Relaxed structures: Fm-3m K2Te(111) on P63/mmc Na3P(0001)

3 cells of K2Te(111) on 4 of Na3P(0001), with [11-2] along [11-20]; the film is strained by −1.6% and −1.6% in the plane and +1.4% along its normal. The learned potential PET-MAD placed the film on the substrate, for up to three pairs of terminations. DFT then relaxed up to 6 Å on each side of the interface, with the rest of the substrate held and the rest of the film rigid, and the same atoms of each slab alone.

The interface (24 K, 72 Na, 24 P and 12 Te atoms), relaxed in r2SCAN+rVV10:
132
Lattice="9.7981 0 0 -4.8991 8.4854 0 0 0 57.6" pbc="T T F"
Na 2.451 1.418 7.182
Na 7.35 1.418 7.182
Na 0.001 5.66 7.182
Na 4.9 5.66 7.182
P -0.002 2.829 8.6
P 4.897 2.829 8.6
P -2.451 7.072 8.6
P 2.448 7.072 8.6
Na 0.001 0 8.666
Na 4.9 0 8.666
Na -2.449 4.243 8.666
Na 2.45 4.243 8.666
Na 2.442 1.411 10.113
Na 7.342 1.411 10.113
Na -0.007 5.654 10.113
Na 4.892 5.654 10.113
Na -0.012 2.828 11.503
Na 4.887 2.828 11.503
Na -2.461 7.071 11.503
Na 2.438 7.071 11.503
Na 0 0 12.976
Na 4.899 0 12.976
P 2.45 1.414 12.976
P 7.349 1.414 12.976
Na -2.45 4.243 12.976
Na 2.45 4.243 12.976
P 0 5.657 12.976
P 4.899 5.657 12.976
Na 0 2.829 14.447
Na 4.899 2.829 14.447
Na -2.45 7.071 14.447
Na 2.449 7.071 14.447
Na 2.45 1.414 15.872
Na 7.349 1.414 15.872
Na 0 5.657 15.872
Na 4.899 5.657 15.872
Na 0 0 17.343
Na 4.899 0 17.343
P 0 2.829 17.343
P 4.899 2.829 17.343
Na -2.45 4.243 17.343
Na 2.45 4.243 17.343
P -2.45 7.071 17.343
P 2.449 7.071 17.343
Na 2.45 1.414 18.815
Na 7.349 1.414 18.815
Na 0 5.657 18.815
Na 4.899 5.657 18.815
Na 0 2.829 20.24
Na 4.899 2.829 20.24
Na -2.45 7.071 20.24
Na 2.449 7.071 20.24
Na 0 0 21.711
Na 4.899 0 21.711
P 2.45 1.414 21.711
P 7.349 1.414 21.711
Na -2.45 4.243 21.711
Na 2.45 4.243 21.711
P 0 5.657 21.711
P 4.899 5.657 21.711
Na 0 2.829 23.182
Na 4.899 2.829 23.182
Na -2.45 7.071 23.182
Na 2.449 7.071 23.182
Na 2.45 1.414 24.607
Na 7.349 1.414 24.607
Na 0 5.657 24.607
Na 4.899 5.657 24.607
Na 0 0 26.078
Na 4.899 0 26.078
P 0 2.829 26.078
P 4.899 2.829 26.078
Na -2.45 4.243 26.078
Na 2.45 4.243 26.078
P -2.45 7.071 26.078
P 2.449 7.071 26.078
Na 7.369 1.432 27.506
Na 4.905 5.638 27.504
Na -0.024 5.658 27.505
Na 2.455 1.414 27.613
Na 2.444 7.068 28.86
Na -0.223 2.936 29.094
Na 5.117 2.979 29.081
Na -2.427 6.813 29.089
Na 4.939 0.151 29.924
Na 2.306 4.201 29.934
Na -4.788 8.376 29.913
P 7.419 1.345 30.388
P 4.806 5.633 30.384
P 0.03 5.754 30.383
P 2.449 1.412 30.524
Na -2.441 4.242 30.929
Na 2.454 7.074 31.631
Na -0.059 1.717 32.073
Na 4.008 3.41 32.06
Na -1.467 7.565 32.069
K 5.978 1.359 33.623
K 0.743 4.466 33.597
K 5.563 6.854 33.606
Te -0.748 1.384 35.045
Te 4.061 4.178 35.041
Te -0.822 7.106 35.04
K 2.462 1.394 36.188
K -2.434 4.226 36.217
K 2.463 7.048 36.269
K 8.993 1.391 38.559
K 4.094 4.22 38.559
K -0.805 7.048 38.559
Te 2.463 1.395 39.772
Te -2.436 4.223 39.772
Te 2.463 7.052 39.772
K 5.727 1.394 40.984
K 0.828 4.223 40.984
K -4.072 7.051 40.984
K 2.461 1.391 43.318
K 7.36 4.22 43.318
K 2.461 7.048 43.318
Te 5.729 1.395 44.53
Te 0.83 4.223 44.53
Te -4.069 7.052 44.53
K -0.806 1.394 45.743
K 4.094 4.223 45.743
K -0.806 7.051 45.743
K 5.736 1.399 48.065
K 0.837 4.228 48.065
K -4.062 7.056 48.065
Te -0.802 1.394 49.309
Te 4.097 4.223 49.309
Te -0.802 7.051 49.309
K 2.461 1.396 50.47
K -2.438 4.224 50.47
K 2.461 7.053 50.47

The strained slab of Fm-3m K2Te(111) alone (24 K and 12 Te atoms), relaxed in r2SCAN+rVV10:
36
Lattice="9.7981 0 0 -4.8991 8.4854 0 0 0 30.24" pbc="T T F"
K 5.723 1.399 6.814
K 0.826 4.225 6.812
K -4.072 7.057 6.812
Te -0.806 1.397 7.968
Te 4.091 4.227 7.968
Te -0.807 7.056 7.968
K 2.463 1.398 9.212
K -2.436 4.226 9.217
K 2.464 7.054 9.22
K 8.992 1.391 11.517
K 4.093 4.219 11.517
K -0.806 7.048 11.517
Te 2.461 1.394 12.729
Te -2.438 4.223 12.729
Te 2.461 7.051 12.729
K 5.725 1.393 13.942
K 0.826 4.222 13.942
K 5.725 7.05 13.942
K 2.46 1.391 16.276
K 7.359 4.219 16.276
K 2.46 7.048 16.276
Te 5.727 1.394 17.488
Te 0.828 4.223 17.488
Te -4.071 7.051 17.488
K 8.991 1.393 18.701
K 4.092 4.222 18.701
K -0.807 7.05 18.701
K 5.735 1.399 21.023
K 0.836 4.227 21.023
K -4.063 7.055 21.023
Te -0.804 1.393 22.267
Te 4.096 4.222 22.267
Te -0.804 7.05 22.267
K 2.46 1.395 23.428
K -2.439 4.224 23.428
K 2.46 7.052 23.428
